Relaxed structures: Zn0.3125Cd0.6875Se/Zn0.375Mg0.625Se on InP(001)

Each layer is strained to the substrate's lattice, and an alloy is one quasirandom cell.

A superlattice of the two layers (Cd15Mg15Se48Zn18), relaxed in r2SCAN:
96
Lattice="8.3226 0 0 0 8.3226 0 0 0 35.4979" pbc="T T T"
Zn 8.293 0.043 0.726
Zn 4.191 0.053 0.71
Cd 4.197 4.118 0.686
Zn 8.29 4.118 0.724
Se 2.087 0.024 2.011
Se 6.237 0.112 2.138
Se 1.98 4.15 2.101
Se 6.343 4.052 2.229
Cd 2.068 6.275 3.647
Cd 2.076 2.058 3.684
Zn 6.265 2.058 3.669
Cd 6.255 6.268 3.689
Se 4.276 2.079 5.141
Se 8.22 2.064 5.165
Se 0.024 6.237 5.3
Se 4.137 6.24 5.277
Cd 0.017 0.038 6.844
Cd 4.136 0.047 6.838
Cd 4.139 4.11 6.844
Cd 0.02 4.102 6.851
Se 6.243 0.002 8.409
Se 6.24 4.156 8.432
Se 2.068 0.113 8.504
Se 2.08 4.031 8.529
Zn 2.056 2.056 10.021
Cd 6.269 2.067 10.031
Cd 2.054 6.245 10.009
Cd 6.271 6.253 10.015
Se 4.053 1.977 11.463
Se 0.107 2.085 11.557
Se 4.171 6.339 11.588
Se 8.313 6.233 11.679
Zn 0.005 0.033 12.967
Zn 4.166 0.035 12.969
Zn 0.004 4.124 12.988
Cd 4.172 4.116 13.007
Se 6.248 0.12 14.347
Se 2.084 8.322 14.302
Se 1.964 4.168 14.439
Se 6.369 4.047 14.482
Zn 6.282 2.041 15.916
Cd 6.277 6.289 15.913
Cd 2.052 2.035 15.97
Cd 2.046 6.294 15.984
Se 4.29 2.082 17.372
Se 8.202 1.994 17.47
Se 4.18 6.246 17.535
Se 8.301 6.307 17.627
Mg 4.186 0.061 18.929
Mg 4.189 4.11 18.938
Zn 8.291 0.043 18.978
Mg 8.297 4.1 18.953
Se 2.022 0.08 20.348
Se 6.293 0.061 20.411
Se 2.084 4.081 20.411
Se 6.24 4.095 20.471
Zn 2.055 2.057 21.834
Mg 2.056 6.261 21.798
Zn 6.267 2.056 21.859
Mg 6.264 6.257 21.852
Se 4.154 2.018 23.183
Se 0.008 2.08 23.255
Se 0.014 6.239 23.332
Se 4.146 6.301 23.26
Zn 4.158 0.02 24.631
Mg 4.159 4.144 24.645
Zn 0.008 0.017 24.652
Zn 0.008 4.143 24.664
Se 2.087 0.008 26.007
Se 6.24 0.008 25.999
Se 2.026 4.16 26.077
Se 6.302 4.16 26.069
Mg 2.061 2.061 27.531
Mg 6.264 2.061 27.529
Mg 2.061 6.268 27.541
Mg 6.263 6.267 27.538
Se 0.002 2.028 29.043
Se 4.161 2.09 28.983
Se 4.161 6.243 29.019
Se 0.002 6.3 29.08
Zn 0.006 0.027 30.479
Mg 4.155 0.03 30.488
Mg 0.005 4.142 30.507
Mg 4.154 4.144 30.506
Se 2.007 0.042 31.921
Se 6.314 0.05 31.896
Se 2.077 4.122 32.014
Se 6.243 4.112 31.988
Zn 6.279 2.048 33.345
Zn 2.04 2.05 33.363
Mg 2.034 6.273 33.429
Mg 6.278 6.271 33.375
Se 4.169 1.962 34.655
Se 8.31 2.076 34.784
Se 4.183 6.37 34.8
Se 8.288 6.243 34.937
